Relaxed structures from a DFT study of these cases:
- the reaction RuO4 → RuO3* + O* at a full inhibitor layer of bis(dimethylamino)dimethylsilane (bound by SiMe2(NMe2)2 → SiC6H17N2* + ½ H2; 1.9 per nm²), less one molecule per cell, on bare Ru(0001)
- RuO4 adsorbed on a full inhibitor layer of bis(dimethylamino)dimethylsilane (bound by SiMe2(NMe2)2 → SiC6H17N2* + ½ H2; 1.9 per nm²), less one molecule per cell, on bare Ru(0001)
- RuO4 adsorbed on a full inhibitor layer of bis(dimethylamino)dimethylsilane (bound by SiMe2(NMe2)2 → SiC6H17N2* + ½ H2; 1.9 per nm²) on bare Ru(0001)
- the reaction RuO4 → RuO3* + O* at a full inhibitor layer of bis(dimethylamino)dimethylsilane (bound by SiMe2(NMe2)2 → SiC6H17N2* + ½ H2; 1.9 per nm²) on bare Ru(0001)

They can include metastable forms and reference structures, such as a clean host or a free molecule. Learned potentials proposed many of the starting structures, and made any amorphous part.

A slab (C18H51N6O4Ru101Si3), relaxed in r2SCAN+rVV10 with the first 50 atoms held:
183
Lattice="13.485 0 0 -6.7425 11.6784 0 0 0 27.5" pbc="T T F"
Ru 0 1.557 6
Ru 2.697 1.557 6
Ru 5.394 1.557 6
Ru 8.091 1.557 6
Ru 10.788 1.557 6
Ru -1.349 3.893 6
Ru 1.348 3.893 6
Ru 4.045 3.893 6
Ru 6.742 3.893 6
Ru 9.439 3.893 6
Ru -2.697 6.229 6
Ru 0 6.229 6
Ru 2.697 6.229 6
Ru 5.394 6.229 6
Ru 8.091 6.229 6
Ru -4.046 8.564 6
Ru -1.349 8.564 6
Ru 1.348 8.564 6
Ru 4.045 8.564 6
Ru 6.742 8.564 6
Ru -5.394 10.9 6
Ru -2.697 10.9 6
Ru 0 10.9 6
Ru 2.697 10.9 6
Ru 5.394 10.9 6
Ru 1.348 0.779 8.126
Ru 4.045 0.779 8.126
Ru 6.742 0.779 8.126
Ru 9.439 0.779 8.126
Ru 12.136 0.779 8.126
Ru 0 3.114 8.126
Ru 2.697 3.114 8.126
Ru 5.394 3.114 8.126
Ru 8.091 3.114 8.126
Ru 10.788 3.114 8.126
Ru -1.349 5.45 8.126
Ru 1.348 5.45 8.126
Ru 4.045 5.45 8.126
Ru 6.742 5.45 8.126
Ru 9.439 5.45 8.126
Ru -2.697 7.786 8.126
Ru 0 7.786 8.126
Ru 2.697 7.786 8.126
Ru 5.394 7.786 8.126
Ru 8.091 7.786 8.126
Ru -4.046 10.121 8.126
Ru -1.349 10.121 8.126
Ru 1.348 10.121 8.126
Ru 4.045 10.121 8.126
Ru 6.742 10.121 8.126
Ru 10.803 1.547 10.249
Ru -2.695 6.222 10.223
Ru 5.388 6.223 10.247
Ru 8.092 6.218 10.237
Ru -4.01 8.576 10.2
Ru 4.038 8.555 10.242
Ru 6.735 8.561 10.218
Ru -0.014 10.896 10.22
Ru 8.076 1.547 10.251
Ru -0.008 1.568 10.277
Ru 2.682 1.553 10.263
Ru 5.394 1.565 10.277
Ru -1.335 3.897 10.254
Ru 1.331 3.881 10.269
Ru 4.051 3.891 10.26
Ru 6.719 3.89 10.257
Ru 9.455 3.907 10.266
Ru -0.01 6.212 10.271
Ru 2.699 6.224 10.255
Ru -1.348 8.567 10.252
Ru 1.354 8.562 10.253
Ru -5.408 10.904 10.25
Ru -2.69 10.907 10.254
Ru 2.689 10.898 10.259
Ru 5.404 10.9 10.257
Ru 8.119 7.833 12.249
Ru 6.734 0.741 12.317
Ru 1.358 0.76 12.298
Ru 4.012 0.783 12.291
Ru 9.45 0.796 12.295
Ru 10.75 3.039 12.305
Ru 2.684 3.113 12.303
Ru 8.078 3.111 12.256
Ru -1.324 5.438 12.34
Ru 3.996 5.432 12.325
Ru 6.77 5.427 12.319
Ru 1.333 5.481 12.316
Ru 0.048 7.778 12.283
Ru 2.693 7.793 12.29
Ru 5.362 7.816 12.325
Ru -2.694 7.909 12.336
Ru 6.733 10.032 12.325
Ru -4.02 10.129 12.287
Ru 1.337 10.1 12.325
Ru 4.005 10.101 12.268
Ru 12.166 0.709 12.38
Ru -0.067 3.145 12.425
Ru 5.387 3.117 12.403
Ru 9.336 5.431 12.41
Ru -1.357 10.096 12.385
O -2.686 6.316 13.487
O 7.914 5.576 14.004
O 6.11 8.694 13.991
C -0.122 10.689 14.034
C 2.987 4.725 14.08
C 10.07 2.365 14.219
H 2.595 3.647 14.162
H 0.971 10.278 14.161
H 6.761 0.109 14.291
H 9.495 1.397 14.313
H 2.131 5.33 14.46
Ru 7.48 7.41 14.467
N 12.197 0.419 14.658
H 0.837 0.552 14.673
H 5.082 1.05 14.662
H 9.418 3.103 14.704
H 4.762 10.1 14.733
H -3.161 10.781 14.689
N 5.293 3.147 14.767
H 3.563 1.909 14.883
H 7.184 2.241 14.916
N -0.557 3.228 14.87
H -2.143 4.669 14.93
H -0.514 5.347 14.891
H 3.706 7.256 14.923
H 0.056 7.642 14.912
H 3.473 11.32 14.854
H 6.927 10.629 15.017
H 7.197 4.012 15.094
C 4.493 11.077 15.148
C 0.035 0.017 15.19
C 4.615 1.894 15.171
Si 11.627 2.036 15.151
H -1.695 7.76 15.165
H 1.313 2.299 15.277
C 6.654 3.1 15.34
C -1.125 4.536 15.295
Si 4.302 4.533 15.383
C -0.724 8.057 15.569
C 0.647 3.043 15.704
Si -0.617 9.907 15.718
H 1.177 3.99 15.751
N 5.164 5.994 15.801
O 8.424 7.979 15.77
C -3.285 10.723 15.777
C 4.252 7.14 15.865
H 4.829 8.055 16.016
H 2.514 9.478 15.974
H -3.922 9.856 15.995
H -3.817 11.631 16.098
H 4.697 1.717 16.249
H 4.542 10.997 16.243
H 0.106 0.207 16.27
H 8.445 0.37 16.27
H 6.614 2.964 16.431
H -1.126 4.617 16.389
N -1.995 10.643 16.438
H -0.616 7.597 16.557
H 0.392 2.761 16.734
H 3.532 7.049 16.695
C 1.846 9.36 16.843
N 0.695 10.241 16.812
H 1.528 8.318 16.865
C 11.293 1.995 17.002
H 2.917 3.098 16.967
C 3.583 3.956 17.031
H 6.678 5.137 17.011
C 5.968 5.961 17.029
C 1.042 11.627 17.048
H 6.881 0.561 17.077
H 6.545 6.886 17.107
H 10.421 1.366 17.194
H 11.049 2.994 17.37
H 3.025 4.781 17.486
H 12.116 1.608 17.607
H 4.383 3.693 17.73
H 2.44 9.549 17.745
H 5.347 5.873 17.933
C -2.155 10.653 17.883
H 8.301 0.057 18.01
H -2.82 9.846 18.222
H -2.605 11.603 18.205
H -1.192 10.538 18.378

A slab (C18H51N6O4Ru101Si3), relaxed in r2SCAN+rVV10 with the first 50 atoms held:
183
Lattice="13.485 0 0 -6.7425 11.6784 0 0 0 27.5" pbc="T T F"
Ru 0 1.557 6
Ru 2.697 1.557 6
Ru 5.394 1.557 6
Ru 8.091 1.557 6
Ru 10.788 1.557 6
Ru -1.349 3.893 6
Ru 1.348 3.893 6
Ru 4.045 3.893 6
Ru 6.742 3.893 6
Ru 9.439 3.893 6
Ru -2.697 6.229 6
Ru 0 6.229 6
Ru 2.697 6.229 6
Ru 5.394 6.229 6
Ru 8.091 6.229 6
Ru -4.046 8.564 6
Ru -1.349 8.564 6
Ru 1.348 8.564 6
Ru 4.045 8.564 6
Ru 6.742 8.564 6
Ru -5.394 10.9 6
Ru -2.697 10.9 6
Ru 0 10.9 6
Ru 2.697 10.9 6
Ru 5.394 10.9 6
Ru 1.348 0.779 8.126
Ru 4.045 0.779 8.126
Ru 6.742 0.779 8.126
Ru 9.439 0.779 8.126
Ru 12.136 0.779 8.126
Ru 0 3.114 8.126
Ru 2.697 3.114 8.126
Ru 5.394 3.114 8.126
Ru 8.091 3.114 8.126
Ru 10.788 3.114 8.126
Ru -1.349 5.45 8.126
Ru 1.348 5.45 8.126
Ru 4.045 5.45 8.126
Ru 6.742 5.45 8.126
Ru 9.439 5.45 8.126
Ru -2.697 7.786 8.126
Ru 0 7.786 8.126
Ru 2.697 7.786 8.126
Ru 5.394 7.786 8.126
Ru 8.091 7.786 8.126
Ru -4.046 10.121 8.126
Ru -1.349 10.121 8.126
Ru 1.348 10.121 8.126
Ru 4.045 10.121 8.126
Ru 6.742 10.121 8.126
Ru 5.395 1.555 10.249
Ru 8.083 1.55 10.238
Ru 10.805 1.56 10.249
Ru 2.708 6.227 10.233
Ru 5.398 6.226 10.241
Ru 8.087 6.228 10.25
Ru -1.351 8.589 10.23
Ru 1.344 8.556 10.243
Ru 4.055 8.566 10.237
Ru -2.694 10.904 10.246
Ru -0.02 10.895 10.246
Ru 2.694 10.893 10.236
Ru -0.012 1.56 10.28
Ru 2.697 1.558 10.26
Ru -1.34 3.875 10.259
Ru 1.344 3.886 10.27
Ru 4.065 3.888 10.257
Ru 6.736 3.901 10.261
Ru 9.445 3.889 10.252
Ru -2.703 6.229 10.251
Ru -0.009 6.24 10.259
Ru -4.048 8.562 10.251
Ru 6.75 8.573 10.254
Ru -5.4 10.905 10.259
Ru 5.394 10.908 10.262
Ru 6.741 0.696 12.268
Ru 1.367 0.753 12.294
Ru 4.045 0.751 12.294
Ru 9.414 0.793 12.276
Ru 2.729 3.099 12.283
Ru 8.1 3.112 12.26
Ru 10.761 3.162 12.334
Ru -1.364 5.439 12.274
Ru 4.036 5.409 12.299
Ru 1.342 5.519 12.28
Ru 9.428 5.468 12.278
Ru -2.684 7.784 12.313
Ru 5.41 7.79 12.288
Ru 8.118 7.821 12.279
Ru -4.091 10.136 12.296
Ru 3.989 10.068 12.291
Ru 6.759 10.118 12.296
Ru 1.386 10.16 12.328
Ru 12.099 0.759 12.391
Ru 0.023 3.119 12.395
Ru 5.432 3.06 12.366
Ru 6.752 5.49 12.371
Ru -0.03 7.752 12.404
Ru 2.701 7.79 12.407
Ru -1.381 10.115 12.406
O 1.388 7.06 13.768
O 2.631 9.349 13.761
H -2.415 7.993 14.149
C -1.569 8.805 14.103
H 9.578 1.138 14.298
H 4.971 7.257 14.304
H -0.642 8.205 14.34
H 7.841 3.317 14.366
C 3.716 4.985 14.357
C 10.636 3.53 14.453
H 3.09 4.094 14.519
H 6.649 7.937 14.515
N 5.779 2.983 14.63
N 6.544 5.825 14.627
N 11.664 0.764 14.652
H 1.149 1.291 14.721
H 7.369 1.611 14.655
N 0.034 3.088 14.678
H 10.818 4.577 14.731
H 3.275 11.101 14.728
H 3.183 5.822 14.828
C 5.941 7.163 14.84
C 10.23 0.474 14.908
H 5.212 0.976 14.888
C 7.169 2.649 14.933
H 9.672 3.263 14.886
H 1.145 4.874 14.947
H -0.591 5.123 14.892
H 2.073 2.751 15.024
H 8.461 6.618 14.961
H 5.387 10.423 15.016
H -4.853 10.973 15.002
H 3.897 2.139 15.109
H 0.447 10.585 15.051
C 1.123 2.262 15.22
Si 11.92 2.466 15.18
Si 5.304 4.63 15.151
C 4.951 1.957 15.298
C 0.192 4.454 15.254
H 8.345 4.895 15.301
H 6.738 11.535 15.284
C 7.816 5.839 15.382
C 5.669 11.404 15.404
H -3.273 11.629 15.414
Ru 2.344 8.018 15.485
C -4.097 11.034 15.801
H 5.691 7.358 15.891
Si -2.017 9.229 15.914
H 9.954 0.686 15.952
H 7.406 2.777 16.002
H 7.941 8.833 16.069
O 3.614 8.952 16.106
C 0.315 10.789 16.118
N -3.64 9.724 16.176
H 7.284 0.172 16.29
H 1.03 2.121 16.306
H 0.169 4.432 16.349
H 5.135 1.939 16.38
H 7.635 6.063 16.44
H -2.428 6.808 16.392
O 1.373 6.957 16.373
N -1.043 10.512 16.53
H 5.408 11.429 16.469
H 1.06 10.203 16.675
H -4.543 11.562 16.661
H -0.77 7.287 16.77
C -1.815 7.606 16.826
C -4.698 8.937 16.761
C 5.274 4.657 17.025
H -4.348 7.942 17.026
C 11.877 2.454 17.062
H 10.957 1.981 17.415
H -1.62 3.48 17.436
H 4.428 4.068 17.387
H 5.116 5.677 17.384
H -0.778 1.933 17.542
H 6.179 4.27 17.5
H -5.083 9.418 17.674
H -2.083 7.699 17.882
C -1.276 10.909 17.908
H 5.666 0.303 18.033
H -2.313 10.721 18.189
H -0.622 10.373 18.612

A slab (C18H51N6O4Ru101Si3), relaxed in r2SCAN+rVV10 with the first 50 atoms held:
183
Lattice="13.485 0 0 -6.7425 11.6784 0 0 0 27.5" pbc="T T F"
Ru 0 1.557 6
Ru 2.697 1.557 6
Ru 5.394 1.557 6
Ru 8.091 1.557 6
Ru 10.788 1.557 6
Ru -1.349 3.893 6
Ru 1.348 3.893 6
Ru 4.045 3.893 6
Ru 6.742 3.893 6
Ru 9.439 3.893 6
Ru -2.697 6.229 6
Ru 0 6.229 6
Ru 2.697 6.229 6
Ru 5.394 6.229 6
Ru 8.091 6.229 6
Ru -4.046 8.564 6
Ru -1.349 8.564 6
Ru 1.348 8.564 6
Ru 4.045 8.564 6
Ru 6.742 8.564 6
Ru -5.394 10.9 6
Ru -2.697 10.9 6
Ru 0 10.9 6
Ru 2.697 10.9 6
Ru 5.394 10.9 6
Ru 1.348 0.779 8.126
Ru 4.045 0.779 8.126
Ru 6.742 0.779 8.126
Ru 9.439 0.779 8.126
Ru 12.136 0.779 8.126
Ru 0 3.114 8.126
Ru 2.697 3.114 8.126
Ru 5.394 3.114 8.126
Ru 8.091 3.114 8.126
Ru 10.788 3.114 8.126
Ru -1.349 5.45 8.126
Ru 1.348 5.45 8.126
Ru 4.045 5.45 8.126
Ru 6.742 5.45 8.126
Ru 9.439 5.45 8.126
Ru -2.697 7.786 8.126
Ru 0 7.786 8.126
Ru 2.697 7.786 8.126
Ru 5.394 7.786 8.126
Ru 8.091 7.786 8.126
Ru -4.046 10.121 8.126
Ru -1.349 10.121 8.126
Ru 1.348 10.121 8.126
Ru 4.045 10.121 8.126
Ru 6.742 10.121 8.126
Ru 2.692 1.555 10.249
Ru 8.085 1.553 10.243
Ru 10.799 1.559 10.249
Ru 8.087 6.225 10.246
Ru -1.35 8.583 10.213
Ru -5.399 10.907 10.24
Ru 2.697 10.898 10.25
Ru 5.393 10.902 10.245
Ru -0.006 1.563 10.269
Ru 5.395 1.558 10.25
Ru -1.341 3.88 10.25
Ru 1.346 3.888 10.262
Ru 4.058 3.89 10.256
Ru 6.731 3.898 10.272
Ru 9.444 3.891 10.253
Ru -2.701 6.226 10.253
Ru 0.004 6.232 10.254
Ru 2.707 6.222 10.253
Ru 5.399 6.218 10.25
Ru -4.049 8.565 10.254
Ru 1.347 8.562 10.266
Ru 4.042 8.566 10.265
Ru 6.742 8.57 10.252
Ru -2.684 10.9 10.255
Ru -0.012 10.895 10.258
Ru 4.046 0.746 12.291
Ru 6.74 0.738 12.29
Ru 1.393 0.774 12.285
Ru 9.399 0.768 12.266
Ru 2.684 3.093 12.275
Ru 8.1 3.106 12.269
Ru 10.739 3.117 12.336
Ru -1.355 5.437 12.279
Ru 1.354 5.473 12.276
Ru 4.017 5.464 12.343
Ru 9.442 5.466 12.28
Ru -2.714 7.786 12.316
Ru -0.003 7.787 12.323
Ru 2.678 7.79 12.299
Ru 5.389 7.819 12.28
Ru 8.114 7.819 12.277
Ru 1.377 10.133 12.314
Ru 4.031 10.091 12.29
Ru 6.764 10.108 12.283
Ru -4.084 10.15 12.29
Ru 12.136 0.744 12.356
Ru 0.017 3.13 12.404
Ru 5.404 3.093 12.373
Ru 6.775 5.478 12.368
Ru -1.354 10.118 12.413
C -1.421 8.645 13.963
H -2.361 7.938 14.11
H -0.527 7.891 14.124
C 10.42 3.05 14.46
H -1.357 5.072 14.518
C 3.846 5.596 14.48
H 5.63 7.579 14.456
H 7.419 7.77 14.549
N 12.075 0.595 14.582
N 5.468 3.087 14.626
N 6.77 5.755 14.605
H 4.14 10.516 14.612
H 9.948 0.357 14.669
H 7.551 2.701 14.719
H 3.385 2.8 14.665
N -0.172 3.297 14.698
H 0.68 0.232 14.754
H 6.511 1.281 14.819
H 9.537 2.48 14.766
H 2.943 5.102 14.846
H 0.387 5.334 14.798
H 8.853 5.973 14.815
H 3.78 6.632 14.841
H 1.641 9.956 14.814
H 6.402 10.47 14.778
H 4.344 1.322 14.854
H 10.304 4.056 14.871
C 6.555 7.187 14.91
H -3.756 10.215 14.918
C 4.118 11.539 15.02
H 1.423 1.975 15.148
C 6.619 2.325 15.139
C 4.273 2.381 15.129
C -0.468 4.701 15.057
C 6.479 11.511 15.128
Si 11.904 2.284 15.179
H 1.805 3.695 15.227
H 8.253 4.354 15.199
Si 5.341 4.815 15.173
C 8.035 5.41 15.288
C 1.047 2.948 15.452
H 1.527 7.585 15.644
H 0.594 11.159 15.605
H 2.859 0.039 15.83
Si -1.337 9.125 15.808
C 1.163 10.245 15.781
C -3.539 10.678 15.89
H 6.475 7.363 15.992
H -0.661 4.808 16.134
H 4.096 11.442 16.112
H 6.67 2.347 16.236
H 4.192 2.452 16.224
N -2.114 10.629 16.178
H 6.466 11.497 16.224
H 7.99 5.688 16.348
O 4.225 8.666 16.258
N 0.308 9.201 16.29
H -1.888 6.738 16.391
H 0.867 2.96 16.534
H 1.977 10.451 16.485
H -3.273 7.806 16.559
C 1.046 7.974 16.557
C -2.193 7.732 16.723
H -4.147 10.173 16.659
C 5.417 4.798 17.044
H 0.381 7.208 16.959
C 11.871 2.206 17.051
H 1.834 8.155 17.293
H 10.932 1.753 17.376
H 5.6 5.811 17.413
H 4.612 0.601 17.477
H -0.815 1.621 17.508
H -1.584 3.211 17.481
H 6.195 4.157 17.464
H 4.458 4.484 17.464
C -1.819 11.229 17.475
H -0.751 11.183 17.683
H -2.02 7.799 17.801
Ru 4.791 8.964 17.86
O 6.28 8.124 18.039
O 5.025 10.658 18.041
H -2.35 10.731 18.301
O 3.623 8.402 18.971

A slab (C18H51N6O4Ru101Si3, net moment 0.8 μB), relaxed in r2SCAN+rVV10 with the first 50 atoms held:
183
Lattice="13.485 0 0 -6.7425 11.6784 0 0 0 27.5" pbc="T T F"
Ru 0 1.557 6
Ru 2.697 1.557 6
Ru 5.394 1.557 6
Ru 8.091 1.557 6
Ru 10.788 1.557 6
Ru -1.349 3.893 6
Ru 1.348 3.893 6
Ru 4.045 3.893 6
Ru 6.742 3.893 6
Ru 9.439 3.893 6
Ru -2.697 6.229 6
Ru 0 6.229 6
Ru 2.697 6.229 6
Ru 5.394 6.229 6
Ru 8.091 6.229 6
Ru -4.046 8.564 6
Ru -1.349 8.564 6
Ru 1.348 8.564 6
Ru 4.045 8.564 6
Ru 6.742 8.564 6
Ru -5.394 10.9 6
Ru -2.697 10.9 6
Ru 0 10.9 6
Ru 2.697 10.9 6
Ru 5.394 10.9 6
Ru 1.348 0.779 8.126
Ru 4.045 0.779 8.126
Ru 6.742 0.779 8.126
Ru 9.439 0.779 8.126
Ru 12.136 0.779 8.126
Ru 0 3.114 8.126
Ru 2.697 3.114 8.126
Ru 5.394 3.114 8.126
Ru 8.091 3.114 8.126
Ru 10.788 3.114 8.126
Ru -1.349 5.45 8.126
Ru 1.348 5.45 8.126
Ru 4.045 5.45 8.126
Ru 6.742 5.45 8.126
Ru 9.439 5.45 8.126
Ru -2.697 7.786 8.126
Ru 0 7.786 8.126
Ru 2.697 7.786 8.126
Ru 5.394 7.786 8.126
Ru 8.091 7.786 8.126
Ru -4.046 10.121 8.126
Ru -1.349 10.121 8.126
Ru 1.348 10.121 8.126
Ru 4.045 10.121 8.126
Ru 6.742 10.121 8.126
Ru 2.692 1.555 10.249
Ru 8.086 1.552 10.243
Ru 10.799 1.559 10.249
Ru 8.087 6.225 10.246
Ru -1.35 8.583 10.213
Ru -5.399 10.907 10.24
Ru 2.698 10.898 10.25
Ru 5.393 10.901 10.245
Ru -0.007 1.563 10.269
Ru 5.395 1.558 10.25
Ru -1.341 3.88 10.251
Ru 1.346 3.888 10.262
Ru 4.058 3.89 10.256
Ru 6.731 3.897 10.271
Ru 9.444 3.891 10.253
Ru -2.701 6.226 10.253
Ru 0.004 6.232 10.255
Ru 2.706 6.223 10.253
Ru 5.399 6.219 10.25
Ru -4.049 8.565 10.255
Ru 1.347 8.562 10.266
Ru 4.042 8.566 10.266
Ru 6.742 8.57 10.252
Ru -2.684 10.9 10.255
Ru -0.012 10.894 10.258
Ru 4.045 0.746 12.291
Ru 6.74 0.737 12.289
Ru 1.392 0.773 12.285
Ru 9.399 0.767 12.267
Ru 2.684 3.093 12.275
Ru 8.101 3.106 12.268
Ru 10.738 3.117 12.336
Ru -1.355 5.437 12.28
Ru 1.354 5.473 12.276
Ru 4.017 5.464 12.342
Ru 9.442 5.466 12.28
Ru -2.714 7.786 12.316
Ru -0.003 7.787 12.323
Ru 2.679 7.79 12.3
Ru 5.389 7.818 12.28
Ru 8.114 7.818 12.278
Ru -4.084 10.149 12.29
Ru 1.377 10.132 12.314
Ru 4.031 10.09 12.291
Ru 6.764 10.107 12.283
Ru 12.136 0.744 12.356
Ru 0.016 3.13 12.405
Ru 5.404 3.093 12.373
Ru 6.774 5.478 12.368
Ru -1.354 10.118 12.413
C -1.421 8.644 13.962
H -2.362 7.938 14.11
H -0.528 7.889 14.124
C 10.418 3.049 14.459
H -1.361 5.071 14.518
C 3.843 5.595 14.478
H 5.628 7.58 14.456
H 7.417 7.771 14.546
N 12.074 0.594 14.58
N 5.467 3.091 14.624
N 6.769 5.755 14.603
H 4.139 10.514 14.611
H 9.947 0.357 14.665
H 7.55 2.706 14.716
H 3.383 2.799 14.664
N -0.175 3.296 14.697
H 0.678 0.231 14.754
H 6.511 1.285 14.823
H 9.536 2.478 14.766
H 2.94 5.1 14.846
H 0.383 5.334 14.797
H 8.852 5.975 14.815
H 3.777 6.63 14.84
H 1.638 9.956 14.805
H 6.4 10.468 14.774
H 4.346 1.324 14.854
H 10.301 4.054 14.872
C 6.553 7.187 14.908
H -3.754 10.219 14.915
C 4.116 11.538 15.016
H 1.42 1.975 15.149
C 6.619 2.331 15.138
C 4.273 2.383 15.128
C -0.472 4.7 15.056
C 6.477 11.509 15.126
Si 11.902 2.282 15.18
H 1.801 3.695 15.227
H 8.254 4.356 15.201
Si 5.34 4.818 15.175
C 8.034 5.412 15.287
C 1.044 2.948 15.452
H 1.527 7.584 15.64
H 0.595 11.16 15.601
H 2.86 0.043 15.827
Si -1.337 9.127 15.808
C 1.163 10.245 15.773
C -3.538 10.681 15.887
H 6.474 7.363 15.99
H -0.665 4.807 16.133
H 4.095 11.44 16.109
H 6.671 2.359 16.235
H 4.192 2.455 16.222
O 4.244 8.668 16.23
N -2.113 10.631 16.175
H 6.461 11.491 16.222
H 7.987 5.692 16.347
N 0.309 9.202 16.284
H -1.89 6.74 16.387
H 0.863 2.96 16.534
H 1.981 10.447 16.475
H -3.275 7.809 16.558
C 1.047 7.975 16.553
C -2.195 7.734 16.721
H -4.146 10.177 16.655
C 5.414 4.805 17.045
H 0.381 7.21 16.955
C 11.867 2.202 17.051
H 1.835 8.158 17.288
H 10.927 1.749 17.375
H 5.593 5.818 17.417
H 4.615 0.603 17.475
H -0.821 1.613 17.508
H -1.587 3.206 17.482
H 6.192 4.167 17.469
H 4.456 4.486 17.464
C -1.817 11.231 17.472
H -0.749 11.185 17.68
H -2.021 7.8 17.798
Ru 4.804 8.966 17.839
O 6.298 8.127 18.008
O 5.028 10.664 18.028
H -2.348 10.733 18.298
O 3.634 8.406 18.952

A slab (C18H51N6O4Ru101Si3, net moment 0.6 μB), relaxed in r2SCAN+rVV10 with the first 50 atoms held:
183
Lattice="13.485 0 0 -6.7425 11.6784 0 0 0 27.5" pbc="T T F"
Ru 0 1.557 6
Ru 2.697 1.557 6
Ru 5.394 1.557 6
Ru 8.091 1.557 6
Ru 10.788 1.557 6
Ru -1.349 3.893 6
Ru 1.348 3.893 6
Ru 4.045 3.893 6
Ru 6.742 3.893 6
Ru 9.439 3.893 6
Ru -2.697 6.229 6
Ru 0 6.229 6
Ru 2.697 6.229 6
Ru 5.394 6.229 6
Ru 8.091 6.229 6
Ru -4.046 8.564 6
Ru -1.349 8.564 6
Ru 1.348 8.564 6
Ru 4.045 8.564 6
Ru 6.742 8.564 6
Ru -5.394 10.9 6
Ru -2.697 10.9 6
Ru 0 10.9 6
Ru 2.697 10.9 6
Ru 5.394 10.9 6
Ru 1.348 0.779 8.126
Ru 4.045 0.779 8.126
Ru 6.742 0.779 8.126
Ru 9.439 0.779 8.126
Ru 12.136 0.779 8.126
Ru 0 3.114 8.126
Ru 2.697 3.114 8.126
Ru 5.394 3.114 8.126
Ru 8.091 3.114 8.126
Ru 10.788 3.114 8.126
Ru -1.349 5.45 8.126
Ru 1.348 5.45 8.126
Ru 4.045 5.45 8.126
Ru 6.742 5.45 8.126
Ru 9.439 5.45 8.126
Ru -2.697 7.786 8.126
Ru 0 7.786 8.126
Ru 2.697 7.786 8.126
Ru 5.394 7.786 8.126
Ru 8.091 7.786 8.126
Ru -4.046 10.121 8.126
Ru -1.349 10.121 8.126
Ru 1.348 10.121 8.126
Ru 4.045 10.121 8.126
Ru 6.742 10.121 8.126
Ru 10.803 1.547 10.249
Ru -2.692 6.22 10.222
Ru 5.39 6.224 10.242
Ru 8.095 6.212 10.233
Ru -4.009 8.578 10.209
Ru 4.036 8.555 10.24
Ru 6.732 8.565 10.214
Ru -0.014 10.896 10.221
Ru 8.077 1.548 10.253
Ru -0.008 1.568 10.278
Ru 2.682 1.554 10.264
Ru 5.395 1.565 10.278
Ru -1.334 3.898 10.255
Ru 1.331 3.881 10.269
Ru 4.052 3.891 10.26
Ru 6.719 3.89 10.256
Ru 9.455 3.908 10.266
Ru -0.009 6.212 10.272
Ru 2.699 6.225 10.255
Ru -1.348 8.567 10.253
Ru 1.354 8.563 10.253
Ru -5.407 10.906 10.251
Ru -2.69 10.907 10.255
Ru 2.69 10.899 10.261
Ru 5.405 10.9 10.258
Ru 8.116 7.831 12.226
Ru 6.734 0.741 12.319
Ru 1.359 0.76 12.298
Ru 4.012 0.784 12.291
Ru 9.452 0.796 12.297
Ru 10.751 3.039 12.305
Ru 2.686 3.115 12.305
Ru 8.078 3.114 12.257
Ru -1.324 5.439 12.341
Ru 4 5.436 12.323
Ru 6.775 5.433 12.314
Ru 1.335 5.482 12.316
Ru 0.05 7.779 12.283
Ru 2.692 7.794 12.29
Ru 5.368 7.816 12.321
Ru -2.694 7.911 12.338
Ru 6.737 10.03 12.326
Ru -4.021 10.129 12.288
Ru 1.337 10.101 12.326
Ru 4.007 10.099 12.268
Ru 12.166 0.71 12.38
Ru -0.065 3.145 12.426
Ru 5.389 3.117 12.403
Ru 9.337 5.435 12.411
Ru -1.357 10.096 12.386
O -2.686 6.318 13.488
O 7.915 5.568 14.002
O 6.106 8.695 13.988
C -0.122 10.691 14.035
C 2.999 4.733 14.081
C 10.075 2.368 14.221
H 2.611 3.654 14.165
H 0.97 10.278 14.162
H 6.761 0.111 14.291
H 9.498 1.401 14.315
H 2.143 5.338 14.462
Ru 7.453 7.39 14.49
N 12.199 0.42 14.659
H 0.84 0.551 14.674
H 5.087 1.058 14.669
H 9.424 3.107 14.704
H 4.762 10.101 14.734
H -3.162 10.793 14.696
N 5.304 3.155 14.768
H 3.571 1.921 14.888
H 7.191 2.241 14.919
N -0.551 3.229 14.869
H -2.136 4.671 14.931
H -0.506 5.347 14.89
H 3.724 7.269 14.922
H 0.045 7.644 14.915
H 3.475 11.323 14.858
H 6.929 10.629 15.019
H 7.213 4.012 15.093
C 4.495 11.079 15.15
C 0.037 0.018 15.191
C 4.622 1.905 15.176
Si 11.633 2.037 15.152
H -1.704 7.769 15.168
H 1.32 2.299 15.274
C 6.665 3.103 15.34
C -1.118 4.536 15.295
Si 4.319 4.546 15.379
C -0.733 8.062 15.572
C 0.654 3.043 15.701
H 1.185 3.99 15.748
Si -0.618 9.911 15.72
N 5.191 6.011 15.792
O 8.416 7.973 15.772
C -3.283 10.735 15.785
C 4.267 7.15 15.866
H 4.835 8.069 16.027
H 2.513 9.477 15.97
H -3.92 9.868 16.003
H -3.814 11.642 16.108
H 4.545 10.998 16.244
H 0.108 0.209 16.271
H 8.451 0.367 16.271
H 4.704 1.731 16.255
H 6.624 2.968 16.432
H -1.118 4.618 16.389
N -1.992 10.654 16.443
H -0.626 7.602 16.56
H 0.401 2.761 16.732
H 3.546 7.042 16.692
C 1.846 9.357 16.839
N 0.697 10.241 16.812
H 1.525 8.316 16.859
C 11.299 1.996 17.003
H 2.932 3.12 16.961
C 3.601 3.976 17.03
H 6.699 5.152 17.01
C 5.983 5.972 17.03
C 1.048 11.626 17.049
H 6.889 0.563 17.081
H 6.552 6.9 17.124
H 10.427 1.368 17.195
H 11.056 2.995 17.372
H 3.042 4.799 17.486
H 12.123 1.609 17.608
H 4.398 3.708 17.731
H 2.441 9.541 17.741
H 5.353 5.87 17.926
C -2.148 10.672 17.888
H 8.31 0.053 18.011
H -2.818 9.871 18.231
H -2.591 11.626 18.207
H -1.185 10.551 18.382
